Relaxed structures from a DFT study of an adlayer of NH3 on N/Ti-terminated TiN(100)

They can include metastable forms and reference structures, such as a clean host or a free molecule. Learned potentials proposed many of the starting structures, and made any amorphous part.

A slab (H3N49Ti48), relaxed in rev-vdW-DF2 with the first 48 atoms held:
100
Lattice="10.7848 0 0 -4.148 9.9552 0 0 0 22.5" pbc="T T F"
N 0.01 0 6
Ti 2.084 0.415 6
N 4.158 0.83 6
Ti 6.232 1.244 6
N 8.306 1.659 6
Ti -0.405 2.074 6
N 1.669 2.489 6
Ti 3.743 2.904 6
N 5.817 3.318 6
Ti 7.891 3.733 6
N -0.82 4.148 6
Ti 1.254 4.563 6
N 3.328 4.978 6
Ti 5.402 5.392 6
N 7.476 5.807 6
Ti -1.234 6.222 6
N 0.84 6.637 6
Ti 2.914 7.052 6
N 4.988 7.466 6
Ti 7.062 7.881 6
N -1.649 8.296 6
Ti 0.425 8.711 6
N 2.499 9.126 6
Ti 4.573 9.54 6
Ti 0.01 0 8.115
N 2.084 0.415 8.115
Ti 4.158 0.83 8.115
N 6.232 1.244 8.115
Ti 8.306 1.659 8.115
N -0.405 2.074 8.115
Ti 1.669 2.489 8.115
N 3.743 2.904 8.115
Ti 5.817 3.318 8.115
N 7.891 3.733 8.115
Ti -0.82 4.148 8.115
N 1.254 4.563 8.115
Ti 3.328 4.978 8.115
N 5.402 5.392 8.115
Ti 7.476 5.807 8.115
N -1.234 6.222 8.115
Ti 0.84 6.637 8.115
N 2.914 7.052 8.115
Ti 4.988 7.466 8.115
N 7.062 7.881 8.115
Ti -1.649 8.296 8.115
N 0.425 8.711 8.115
Ti 2.499 9.126 8.115
N 4.573 9.54 8.115
N 0.01 0.004 10.244
Ti 2.086 0.421 10.219
N 4.157 0.83 10.24
Ti 6.228 1.241 10.22
N 8.306 1.659 10.243
Ti -0.405 2.097 10.231
N 1.668 2.49 10.242
Ti 3.739 2.899 10.219
N 5.821 3.32 10.244
Ti 7.913 3.742 10.231
N -0.82 4.148 10.24
Ti 1.234 4.554 10.231
N 3.325 4.976 10.244
Ti 5.407 5.397 10.219
N 7.478 5.806 10.242
Ti -1.234 6.199 10.232
N 0.839 6.637 10.243
Ti 2.918 7.055 10.22
N 4.988 7.466 10.24
Ti 7.059 7.875 10.219
N -1.649 8.292 10.244
Ti 0.426 8.716 10.22
N 2.499 9.126 10.241
Ti 4.572 9.536 10.22
Ti 4.159 0.829 12.235
Ti 8.301 1.653 12.231
Ti 1.676 2.483 12.234
Ti 5.815 3.317 12.234
Ti 3.332 4.979 12.233
Ti 7.468 5.811 12.233
Ti 0.843 6.643 12.232
Ti 4.986 7.468 12.235
Ti -1.65 8.3 12.233
Ti 2.499 9.125 12.234
Ti -4.139 9.953 12.234
Ti -0.821 4.147 12.325
N 2.084 0.413 12.389
N 6.232 1.244 12.388
N -0.404 2.061 12.39
N 3.745 2.903 12.389
N 7.879 3.729 12.39
N 1.268 4.566 12.388
N 5.401 5.392 12.389
N -1.237 6.235 12.389
N 2.913 7.052 12.389
N 7.061 7.883 12.389
N 0.425 8.711 12.388
N 4.572 9.54 12.389
N -0.786 4.175 14.616
H 0.185 4.248 14.935
H -1.192 3.331 15.03
H -1.297 4.985 14.978

A slab (H12N52Ti48), relaxed in rev-vdW-DF2 with the first 48 atoms held:
112
Lattice="10.7848 0 0 -4.148 9.9552 0 0 0 22.5" pbc="T T F"
N 0.01 0 6
Ti 2.084 0.415 6
N 4.158 0.83 6
Ti 6.232 1.244 6
N 8.306 1.659 6
Ti -0.405 2.074 6
N 1.669 2.489 6
Ti 3.743 2.904 6
N 5.817 3.318 6
Ti 7.891 3.733 6
N -0.82 4.148 6
Ti 1.254 4.563 6
N 3.328 4.978 6
Ti 5.402 5.392 6
N 7.476 5.807 6
Ti -1.234 6.222 6
N 0.84 6.637 6
Ti 2.914 7.052 6
N 4.988 7.466 6
Ti 7.062 7.881 6
N -1.649 8.296 6
Ti 0.425 8.711 6
N 2.499 9.126 6
Ti 4.573 9.54 6
Ti 0.01 0 8.115
N 2.084 0.415 8.115
Ti 4.158 0.83 8.115
N 6.232 1.244 8.115
Ti 8.306 1.659 8.115
N -0.405 2.074 8.115
Ti 1.669 2.489 8.115
N 3.743 2.904 8.115
Ti 5.817 3.318 8.115
N 7.891 3.733 8.115
Ti -0.82 4.148 8.115
N 1.254 4.563 8.115
Ti 3.328 4.978 8.115
N 5.402 5.392 8.115
Ti 7.476 5.807 8.115
N -1.234 6.222 8.115
Ti 0.84 6.637 8.115
N 2.914 7.052 8.115
Ti 4.988 7.466 8.115
N 7.062 7.881 8.115
Ti -1.649 8.296 8.115
N 0.425 8.711 8.115
Ti 2.499 9.126 8.115
N 4.573 9.54 8.115
Ti 2.086 0.417 10.236
N 4.158 0.83 10.246
Ti 6.23 1.243 10.236
N 8.309 1.661 10.242
Ti -0.386 2.076 10.223
N 1.674 2.486 10.239
Ti 3.742 2.901 10.236
N 5.813 3.313 10.239
Ti 7.875 3.729 10.223
N -0.822 4.15 10.244
Ti 1.26 4.545 10.223
N 3.329 4.981 10.242
Ti 5.405 5.376 10.223
N 7.476 5.807 10.238
Ti -1.236 6.239 10.223
N 0.839 6.634 10.242
Ti 2.908 7.07 10.223
N 4.99 7.465 10.244
Ti 7.078 7.886 10.223
N -1.645 8.302 10.239
Ti 0.426 8.713 10.236
N 2.494 9.129 10.239
Ti 4.554 9.539 10.223
N -4.141 9.954 10.242
Ti 0.006 0 12.229
Ti 4.158 0.83 12.235
Ti 8.31 1.659 12.229
Ti -0.822 4.149 12.229
Ti 3.327 4.981 12.229
Ti 7.476 5.807 12.225
Ti 0.841 6.633 12.229
Ti 4.99 7.465 12.229
Ti 1.667 2.49 12.319
Ti 5.819 3.321 12.318
Ti -1.651 8.294 12.318
Ti 2.5 9.124 12.319
N 2.082 0.414 12.384
N 6.234 1.245 12.384
N -0.416 2.072 12.379
N 3.743 2.906 12.384
N 7.902 3.737 12.379
N 1.252 4.574 12.379
N 5.402 5.404 12.379
N -1.234 6.211 12.379
N 2.916 7.041 12.379
N 7.051 7.878 12.379
N 0.425 8.709 12.384
N 4.584 9.542 12.379
N 1.587 2.537 14.616
N 5.861 3.396 14.615
N -1.694 8.219 14.615
N 2.581 9.078 14.616
H 0.681 2.165 14.926
H 6.83 3.324 14.947
H 1.655 3.506 14.946
H 5.489 4.301 14.928
H -1.321 7.315 14.929
H 2.51 8.109 14.946
H -2.663 8.291 14.947
H 3.488 9.447 14.926
H 2.328 1.991 15.07
H 5.313 2.654 15.064
H -1.147 8.962 15.064
H 1.842 9.626 15.07

A slab (H12N52Ti48), relaxed in rev-vdW-DF2 with the first 48 atoms held:
112
Lattice="10.7848 0 0 -4.148 9.9552 0 0 0 22.5" pbc="T T F"
N 0.01 0 6
Ti 2.084 0.415 6
N 4.158 0.83 6
Ti 6.232 1.244 6
N 8.306 1.659 6
Ti -0.405 2.074 6
N 1.669 2.489 6
Ti 3.743 2.904 6
N 5.817 3.318 6
Ti 7.891 3.733 6
N -0.82 4.148 6
Ti 1.254 4.563 6
N 3.328 4.978 6
Ti 5.402 5.392 6
N 7.476 5.807 6
Ti -1.234 6.222 6
N 0.84 6.637 6
Ti 2.914 7.052 6
N 4.988 7.466 6
Ti 7.062 7.881 6
N -1.649 8.296 6
Ti 0.425 8.711 6
N 2.499 9.126 6
Ti 4.573 9.54 6
Ti 0.01 0 8.115
N 2.084 0.415 8.115
Ti 4.158 0.83 8.115
N 6.232 1.244 8.115
Ti 8.306 1.659 8.115
N -0.405 2.074 8.115
Ti 1.669 2.489 8.115
N 3.743 2.904 8.115
Ti 5.817 3.318 8.115
N 7.891 3.733 8.115
Ti -0.82 4.148 8.115
N 1.254 4.563 8.115
Ti 3.328 4.978 8.115
N 5.402 5.392 8.115
Ti 7.476 5.807 8.115
N -1.234 6.222 8.115
Ti 0.84 6.637 8.115
N 2.914 7.052 8.115
Ti 4.988 7.466 8.115
N 7.062 7.881 8.115
Ti -1.649 8.296 8.115
N 0.425 8.711 8.115
Ti 2.499 9.126 8.115
N 4.573 9.54 8.115
N 0.013 0.002 10.242
Ti 2.103 0.416 10.223
N 4.163 0.827 10.239
Ti 6.231 1.242 10.236
N 8.302 1.654 10.239
Ti -0.421 2.07 10.223
N 1.667 2.49 10.244
Ti 3.749 2.886 10.223
N 5.818 3.321 10.242
Ti 7.893 3.717 10.223
N -0.82 4.148 10.237
Ti 1.252 4.579 10.223
N 3.328 4.974 10.242
Ti 5.397 5.41 10.223
N 7.479 5.806 10.244
Ti -1.218 6.226 10.223
N 0.843 6.642 10.239
Ti 2.914 7.054 10.236
N 4.983 7.469 10.239
Ti 7.043 7.88 10.223
N -1.652 8.294 10.242
Ti 0.427 8.713 10.236
N 2.499 9.126 10.246
Ti 4.571 9.539 10.236
Ti 0.014 0 12.229
Ti 1.667 2.49 12.229
Ti 5.815 3.322 12.229
Ti -0.82 4.148 12.225
Ti 3.33 4.974 12.229
Ti 7.479 5.806 12.229
Ti -1.653 8.296 12.229
Ti 2.499 9.126 12.235
Ti 4.156 0.831 12.32
Ti 8.308 1.661 12.318
Ti 0.838 6.635 12.318
Ti 4.989 7.465 12.32
N 2.073 0.413 12.379
N 6.232 1.246 12.384
N -0.394 2.078 12.379
N 3.741 2.914 12.379
N 7.891 3.744 12.379
N 1.255 4.551 12.379
N 5.405 5.382 12.379
N -1.245 6.218 12.379
N 2.914 7.05 12.384
N 7.072 7.883 12.379
N 0.423 8.71 12.384
N 4.575 9.541 12.384
N 4.079 0.88 14.616
N 8.356 1.735 14.615
N 0.792 6.561 14.615
N 5.07 7.412 14.616
H 3.188 0.482 14.934
H 9.332 1.714 14.936
H 4.118 1.854 14.94
H 7.939 2.616 14.938
H 1.167 5.659 14.931
H 5.036 6.437 14.935
H -0.178 6.629 14.943
H 5.962 7.812 14.933
H 4.84 0.361 15.069
H 7.856 0.961 15.066
H 1.334 7.307 15.065
H 4.309 7.926 15.074

A slab (H12N52Ti48), relaxed in rev-vdW-DF2 with the first 48 atoms held:
112
Lattice="10.7848 0 0 -4.148 9.9552 0 0 0 22.5" pbc="T T F"
N 0.01 0 6
Ti 2.084 0.415 6
N 4.158 0.83 6
Ti 6.232 1.244 6
N 8.306 1.659 6
Ti -0.405 2.074 6
N 1.669 2.489 6
Ti 3.743 2.904 6
N 5.817 3.318 6
Ti 7.891 3.733 6
N -0.82 4.148 6
Ti 1.254 4.563 6
N 3.328 4.978 6
Ti 5.402 5.392 6
N 7.476 5.807 6
Ti -1.234 6.222 6
N 0.84 6.637 6
Ti 2.914 7.052 6
N 4.988 7.466 6
Ti 7.062 7.881 6
N -1.649 8.296 6
Ti 0.425 8.711 6
N 2.499 9.126 6
Ti 4.573 9.54 6
Ti 0.01 0 8.115
N 2.084 0.415 8.115
Ti 4.158 0.83 8.115
N 6.232 1.244 8.115
Ti 8.306 1.659 8.115
N -0.405 2.074 8.115
Ti 1.669 2.489 8.115
N 3.743 2.904 8.115
Ti 5.817 3.318 8.115
N 7.891 3.733 8.115
Ti -0.82 4.148 8.115
N 1.254 4.563 8.115
Ti 3.328 4.978 8.115
N 5.402 5.392 8.115
Ti 7.476 5.807 8.115
N -1.234 6.222 8.115
Ti 0.84 6.637 8.115
N 2.914 7.052 8.115
Ti 4.988 7.466 8.115
N 7.062 7.881 8.115
Ti -1.649 8.296 8.115
N 0.425 8.711 8.115
Ti 2.499 9.126 8.115
N 4.573 9.54 8.115
N 0.013 0.002 10.243
Ti 2.103 0.416 10.223
N 4.163 0.826 10.239
Ti 6.231 1.242 10.236
N 8.302 1.653 10.24
Ti -0.421 2.07 10.223
N 1.667 2.49 10.244
Ti 3.749 2.886 10.223
N 5.818 3.321 10.243
Ti 7.893 3.716 10.223
N -0.82 4.148 10.238
Ti 1.252 4.58 10.223
N 3.328 4.974 10.242
Ti 5.397 5.41 10.223
N 7.479 5.805 10.244
Ti -1.218 6.226 10.223
N 0.843 6.643 10.24
Ti 2.914 7.054 10.236
N 4.983 7.469 10.24
Ti 7.043 7.88 10.223
N -1.652 8.294 10.242
Ti 0.427 8.712 10.236
N 2.499 9.126 10.246
Ti 4.571 9.539 10.236
Ti 0.014 0 12.229
Ti 1.667 2.49 12.229
Ti 5.815 3.322 12.229
Ti -0.82 4.148 12.225
Ti 3.33 4.974 12.229
Ti 7.479 5.806 12.229
Ti -1.653 8.296 12.229
Ti 2.499 9.126 12.235
Ti 4.156 0.831 12.319
Ti 8.307 1.661 12.318
Ti 0.838 6.635 12.318
Ti 4.989 7.465 12.32
N 2.073 0.413 12.379
N 6.232 1.246 12.384
N -0.394 2.078 12.379
N 3.741 2.914 12.379
N 7.891 3.744 12.379
N 1.255 4.552 12.379
N 5.405 5.382 12.379
N -1.245 6.218 12.379
N 2.914 7.05 12.384
N 7.072 7.883 12.379
N 0.423 8.71 12.384
N 4.575 9.541 12.384
N 4.077 0.878 14.616
N 8.356 1.736 14.616
N 0.79 6.56 14.616
N 5.067 7.412 14.617
H 3.187 0.477 14.932
H 9.33 1.698 14.938
H 4.112 1.852 14.94
H 7.955 2.625 14.935
H 1.19 5.671 14.936
H 5.031 6.437 14.936
H -0.183 6.601 14.94
H 5.958 7.811 14.935
H 4.84 0.363 15.071
H 7.84 0.972 15.068
H 1.308 7.323 15.066
H 4.305 7.927 15.072

A slab (H12N52Ti48), relaxed in rev-vdW-DF2 with the first 48 atoms held:
112
Lattice="10.7848 0 0 -4.148 9.9552 0 0 0 22.5" pbc="T T F"
N 0.01 0 6
Ti 2.084 0.415 6
N 4.158 0.83 6
Ti 6.232 1.244 6
N 8.306 1.659 6
Ti -0.405 2.074 6
N 1.669 2.489 6
Ti 3.743 2.904 6
N 5.817 3.318 6
Ti 7.891 3.733 6
N -0.82 4.148 6
Ti 1.254 4.563 6
N 3.328 4.978 6
Ti 5.402 5.392 6
N 7.476 5.807 6
Ti -1.234 6.222 6
N 0.84 6.637 6
Ti 2.914 7.052 6
N 4.988 7.466 6
Ti 7.062 7.881 6
N -1.649 8.296 6
Ti 0.425 8.711 6
N 2.499 9.126 6
Ti 4.573 9.54 6
Ti 0.01 0 8.115
N 2.084 0.415 8.115
Ti 4.158 0.83 8.115
N 6.232 1.244 8.115
Ti 8.306 1.659 8.115
N -0.405 2.074 8.115
Ti 1.669 2.489 8.115
N 3.743 2.904 8.115
Ti 5.817 3.318 8.115
N 7.891 3.733 8.115
Ti -0.82 4.148 8.115
N 1.254 4.563 8.115
Ti 3.328 4.978 8.115
N 5.402 5.392 8.115
Ti 7.476 5.807 8.115
N -1.234 6.222 8.115
Ti 0.84 6.637 8.115
N 2.914 7.052 8.115
Ti 4.988 7.466 8.115
N 7.062 7.881 8.115
Ti -1.649 8.296 8.115
N 0.425 8.711 8.115
Ti 2.499 9.126 8.115
N 4.573 9.54 8.115
N 0.009 0.001 10.241
Ti 2.081 0.43 10.223
N 4.161 0.828 10.244
Ti 6.247 1.247 10.223
N 8.31 1.657 10.239
Ti -0.405 2.074 10.236
N 1.665 2.491 10.239
Ti 3.728 2.901 10.223
N 5.814 3.32 10.244
Ti 7.894 3.718 10.223
N -0.819 4.147 10.241
Ti 1.254 4.563 10.236
N 3.327 4.978 10.241
Ti 5.399 5.408 10.223
N 7.479 5.805 10.244
Ti -1.219 6.225 10.223
N 0.844 6.634 10.239
Ti 2.914 7.052 10.236
N 4.984 7.469 10.239
Ti 7.046 7.878 10.223
N -1.652 8.298 10.244
Ti 0.428 8.695 10.223
N 2.5 9.125 10.241
Ti 4.573 9.54 10.236
Ti 4.16 0.828 12.231
Ti 5.815 3.32 12.231
Ti -0.824 4.151 12.228
Ti 3.332 4.975 12.228
Ti 7.479 5.806 12.231
Ti -1.652 8.298 12.231
Ti 2.495 9.128 12.228
Ti -4.134 9.953 12.228
Ti 8.305 1.66 12.317
Ti 1.67 2.488 12.317
Ti 0.839 6.638 12.317
Ti 4.989 7.466 12.317
N 2.086 0.404 12.379
N 6.222 1.242 12.379
N -0.405 2.074 12.384
N 3.753 2.906 12.38
N 7.889 3.744 12.38
N 1.254 4.563 12.384
N 5.404 5.382 12.379
N -1.245 6.22 12.379
N 2.914 7.052 12.384
N 7.072 7.883 12.38
N 0.423 8.721 12.38
N 4.573 9.54 12.384
N 8.221 1.712 14.616
N 1.752 2.43 14.616
N 0.754 6.69 14.616
N 5.07 7.408 14.616
H 7.319 1.33 14.924
H 1.745 1.45 14.924
H 8.271 2.687 14.935
H 2.634 2.849 14.934
H -0.148 6.307 14.924
H 5.066 6.428 14.923
H 0.803 7.665 14.935
H 5.95 7.829 14.935
H 8.968 1.184 15.079
H 0.979 2.917 15.08
H 1.501 6.163 15.079
H 4.295 7.893 15.079

A slab (H18N54Ti48), relaxed in rev-vdW-DF2 with the first 48 atoms held:
120
Lattice="10.7848 0 0 -4.148 9.9552 0 0 0 22.5" pbc="T T F"
N 0.01 0 6
Ti 2.084 0.415 6
N 4.158 0.83 6
Ti 6.232 1.244 6
N 8.306 1.659 6
Ti -0.405 2.074 6
N 1.669 2.489 6
Ti 3.743 2.904 6
N 5.817 3.318 6
Ti 7.891 3.733 6
N -0.82 4.148 6
Ti 1.254 4.563 6
N 3.328 4.978 6
Ti 5.402 5.392 6
N 7.476 5.807 6
Ti -1.234 6.222 6
N 0.84 6.637 6
Ti 2.914 7.052 6
N 4.988 7.466 6
Ti 7.062 7.881 6
N -1.649 8.296 6
Ti 0.425 8.711 6
N 2.499 9.126 6
Ti 4.573 9.54 6
Ti 0.01 0 8.115
N 2.084 0.415 8.115
Ti 4.158 0.83 8.115
N 6.232 1.244 8.115
Ti 8.306 1.659 8.115
N -0.405 2.074 8.115
Ti 1.669 2.489 8.115
N 3.743 2.904 8.115
Ti 5.817 3.318 8.115
N 7.891 3.733 8.115
Ti -0.82 4.148 8.115
N 1.254 4.563 8.115
Ti 3.328 4.978 8.115
N 5.402 5.392 8.115
Ti 7.476 5.807 8.115
N -1.234 6.222 8.115
Ti 0.84 6.637 8.115
N 2.914 7.052 8.115
Ti 4.988 7.466 8.115
N 7.062 7.881 8.115
Ti -1.649 8.296 8.115
N 0.425 8.711 8.115
Ti 2.499 9.126 8.115
N 4.573 9.54 8.115
N 0.013 0.002 10.238
Ti 2.1 0.437 10.229
N 4.162 0.828 10.244
Ti 6.225 1.26 10.246
N 8.304 1.656 10.243
Ti -0.405 2.074 10.228
N 1.671 2.492 10.243
Ti 3.751 2.888 10.246
N 5.813 3.319 10.244
Ti 7.875 3.71 10.23
N -0.822 4.146 10.238
Ti 1.259 4.559 10.229
N 3.329 4.973 10.243
Ti 5.399 5.388 10.23
N 7.479 5.805 10.24
Ti -1.214 6.224 10.217
N 0.844 6.638 10.239
Ti 2.914 7.052 10.231
N 4.983 7.465 10.239
Ti 7.042 7.879 10.217
N -1.652 8.299 10.24
Ti 0.428 8.715 10.23
N 2.498 9.13 10.243
Ti 4.569 9.544 10.229
Ti -0.826 4.157 12.221
Ti 3.326 4.98 12.229
Ti 7.483 5.813 12.222
Ti -1.655 8.29 12.222
Ti 2.502 9.123 12.229
Ti -4.132 9.946 12.221
Ti 4.154 0.83 12.321
Ti 8.31 1.66 12.316
Ti 1.665 2.488 12.316
Ti 5.822 3.318 12.32
Ti 0.837 6.637 12.317
Ti 4.99 7.466 12.317
N 2.074 0.401 12.377
N 6.236 1.235 12.386
N -0.405 2.074 12.359
N 3.739 2.913 12.386
N 7.901 3.746 12.377
N 1.25 4.565 12.368
N 5.404 5.397 12.365
N -1.244 6.222 12.372
N 2.914 7.052 12.378
N 7.072 7.882 12.372
N 0.423 8.706 12.365
N 4.578 9.538 12.368
N 4.145 0.625 14.626
N 8.457 1.603 14.624
N 1.518 2.544 14.624
N 5.831 3.523 14.626
N 0.809 6.607 14.619
N 5.021 7.496 14.619
H 5.032 0.198 14.926
H 9.327 1.115 14.873
H 0.647 3.031 14.873
H 4.942 3.949 14.926
H 6.579 4.182 14.88
H -0.753 9.922 14.88
H 1.408 5.856 14.986
H -0.148 6.436 14.955
H 4.693 6.615 15.036
H 1.136 7.487 15.035
H 5.979 7.665 14.954
H 4.423 8.247 14.988
H 7.689 1.085 15.074
H 1.469 1.608 15.05
H 8.506 2.539 15.051
H 2.285 3.062 15.076
H 4.008 1.471 15.192
H 5.968 2.677 15.192

A slab (H18N54Ti48), relaxed in rev-vdW-DF2 with the first 48 atoms held:
120
Lattice="10.7848 0 0 -4.148 9.9552 0 0 0 22.5" pbc="T T F"
N 0.01 0 6
Ti 2.084 0.415 6
N 4.158 0.83 6
Ti 6.232 1.244 6
N 8.306 1.659 6
Ti -0.405 2.074 6
N 1.669 2.489 6
Ti 3.743 2.904 6
N 5.817 3.318 6
Ti 7.891 3.733 6
N -0.82 4.148 6
Ti 1.254 4.563 6
N 3.328 4.978 6
Ti 5.402 5.392 6
N 7.476 5.807 6
Ti -1.234 6.222 6
N 0.84 6.637 6
Ti 2.914 7.052 6
N 4.988 7.466 6
Ti 7.062 7.881 6
N -1.649 8.296 6
Ti 0.425 8.711 6
N 2.499 9.126 6
Ti 4.573 9.54 6
Ti 0.01 0 8.115
N 2.084 0.415 8.115
Ti 4.158 0.83 8.115
N 6.232 1.244 8.115
Ti 8.306 1.659 8.115
N -0.405 2.074 8.115
Ti 1.669 2.489 8.115
N 3.743 2.904 8.115
Ti 5.817 3.318 8.115
N 7.891 3.733 8.115
Ti -0.82 4.148 8.115
N 1.254 4.563 8.115
Ti 3.328 4.978 8.115
N 5.402 5.392 8.115
Ti 7.476 5.807 8.115
N -1.234 6.222 8.115
Ti 0.84 6.637 8.115
N 2.914 7.052 8.115
Ti 4.988 7.466 8.115
N 7.062 7.881 8.115
Ti -1.649 8.296 8.115
N 0.425 8.711 8.115
Ti 2.499 9.126 8.115
N 4.573 9.54 8.115
N 0.013 0.005 10.239
Ti 2.084 0.415 10.23
N 4.155 0.824 10.239
Ti 6.211 1.258 10.23
N 8.302 1.654 10.243
Ti -0.405 2.074 10.23
N 1.673 2.494 10.243
Ti 3.764 2.889 10.23
N 5.821 3.323 10.239
Ti 7.891 3.733 10.23
N -0.823 4.143 10.239
Ti 1.233 4.577 10.23
N 3.325 4.972 10.243
Ti 5.402 5.392 10.23
N 7.48 5.812 10.243
Ti -1.213 6.208 10.23
N 0.843 6.642 10.239
Ti 2.914 7.052 10.23
N 4.984 7.461 10.239
Ti 7.04 7.895 10.23
N -1.653 8.291 10.243
Ti 0.425 8.711 10.23
N 2.502 9.131 10.243
Ti 4.594 9.526 10.23
Ti 8.302 1.653 12.226
Ti 1.673 2.494 12.226
Ti 3.325 4.972 12.226
Ti 7.48 5.813 12.226
Ti -1.653 8.29 12.226
Ti 2.503 9.131 12.226
Ti 4.159 0.831 12.316
Ti 5.816 3.317 12.316
Ti -0.819 4.15 12.316
Ti 0.839 6.635 12.316
Ti 4.989 7.468 12.316
Ti -4.139 9.954 12.316
N 2.084 0.415 12.367
N 6.241 1.238 12.377
N -0.405 2.074 12.367
N 3.734 2.909 12.377
N 7.891 3.733 12.366
N 1.263 4.557 12.377
N 5.402 5.392 12.366
N -1.243 6.228 12.377
N 2.914 7.052 12.367
N 7.07 7.875 12.377
N 0.425 8.711 12.367
N 4.564 9.546 12.377
N 0.074 0.101 14.618
N 4.091 0.728 14.618
N 5.88 3.414 14.618
N -0.889 4.053 14.618
N 0.909 6.733 14.618
N 4.926 7.367 14.618
H 0.614 0.931 14.892
H 9.338 3.236 14.894
H 6.426 4.238 14.898
H 4.387 6.538 14.895
H 1.468 7.55 14.893
H -0.604 9.858 14.889
H 9.924 0.198 15.038
H 5.024 0.625 15.04
H 3.633 1.546 15.042
H 6.336 2.593 15.038
H 4.946 3.515 15.037
H 0.042 3.939 15.043
H -1.337 4.88 15.036
H 1.357 5.906 15.036
H -0.021 6.847 15.043
H 5.862 7.272 15.035
H 4.464 8.183 15.041
H -3.612 9.241 15.043

A slab (H18N54Ti48), relaxed in rev-vdW-DF2 with the first 48 atoms held:
120
Lattice="10.7848 0 0 -4.148 9.9552 0 0 0 22.5" pbc="T T F"
N 0.01 0 6
Ti 2.084 0.415 6
N 4.158 0.83 6
Ti 6.232 1.244 6
N 8.306 1.659 6
Ti -0.405 2.074 6
N 1.669 2.489 6
Ti 3.743 2.904 6
N 5.817 3.318 6
Ti 7.891 3.733 6
N -0.82 4.148 6
Ti 1.254 4.563 6
N 3.328 4.978 6
Ti 5.402 5.392 6
N 7.476 5.807 6
Ti -1.234 6.222 6
N 0.84 6.637 6
Ti 2.914 7.052 6
N 4.988 7.466 6
Ti 7.062 7.881 6
N -1.649 8.296 6
Ti 0.425 8.711 6
N 2.499 9.126 6
Ti 4.573 9.54 6
Ti 0.01 0 8.115
N 2.084 0.415 8.115
Ti 4.158 0.83 8.115
N 6.232 1.244 8.115
Ti 8.306 1.659 8.115
N -0.405 2.074 8.115
Ti 1.669 2.489 8.115
N 3.743 2.904 8.115
Ti 5.817 3.318 8.115
N 7.891 3.733 8.115
Ti -0.82 4.148 8.115
N 1.254 4.563 8.115
Ti 3.328 4.978 8.115
N 5.402 5.392 8.115
Ti 7.476 5.807 8.115
N -1.234 6.222 8.115
Ti 0.84 6.637 8.115
N 2.914 7.052 8.115
Ti 4.988 7.466 8.115
N 7.062 7.881 8.115
Ti -1.649 8.296 8.115
N 0.425 8.711 8.115
Ti 2.499 9.126 8.115
N 4.573 9.54 8.115
Ti 2.101 0.441 10.231
N 4.161 0.828 10.239
Ti 6.226 1.238 10.229
N 8.306 1.659 10.243
Ti -0.4 2.08 10.229
N 1.666 2.491 10.239
Ti 3.726 2.878 10.232
N 5.814 3.321 10.245
Ti 7.895 3.74 10.229
N -0.82 4.148 10.238
Ti 1.251 4.556 10.229
N 3.332 4.975 10.245
Ti 5.419 5.418 10.232
N 7.479 5.805 10.239
Ti -1.239 6.215 10.229
N 0.84 6.637 10.243
Ti 2.919 7.058 10.229
N 4.985 7.468 10.239
Ti 7.045 7.855 10.231
N -1.653 8.298 10.244
Ti 0.428 8.718 10.229
N 2.499 9.126 10.238
Ti 4.569 9.533 10.229
N -4.135 9.953 10.245
Ti 5.815 3.321 12.228
Ti -0.819 4.148 12.223
Ti 3.33 4.975 12.229
Ti -1.654 8.298 12.228
Ti 2.499 9.126 12.221
Ti -4.134 9.954 12.228
Ti 4.156 0.831 12.316
Ti 8.305 1.658 12.316
Ti 1.67 2.487 12.318
Ti 7.475 5.808 12.318
Ti 0.84 6.638 12.316
Ti 4.99 7.465 12.316
N 2.077 0.404 12.378
N 6.234 1.245 12.371
N -0.407 2.073 12.367
N 3.75 2.915 12.38
N 7.891 3.731 12.368
N 1.254 4.565 12.368
N 5.395 5.381 12.38
N -1.232 6.223 12.366
N 2.912 7.051 12.371
N 7.069 7.892 12.378
N 0.424 8.709 12.369
N 4.573 9.542 12.37
N 4.242 0.758 14.616
N 8.332 1.682 14.627
N 1.557 2.548 14.617
N 7.593 5.744 14.617
N 0.808 6.619 14.627
N 4.907 7.533 14.616
H 5.057 0.2 14.899
H 0.721 3.089 14.877
H 8.43 5.203 14.873
H 4.093 8.092 14.902
H 3.413 0.308 15.026
H 8.847 0.879 15.011
H 1.451 1.616 15.038
H 4.349 1.688 15.044
H 7.385 1.661 15.025
H 8.792 2.534 14.978
H 0.41 5.738 14.98
H 4.799 6.603 15.041
H 1.75 6.712 15.03
H 7.7 6.676 15.04
H 0.234 7.384 15.004
H 5.738 7.981 15.025
H 2.363 3.012 15.055
H 6.788 5.279 15.057
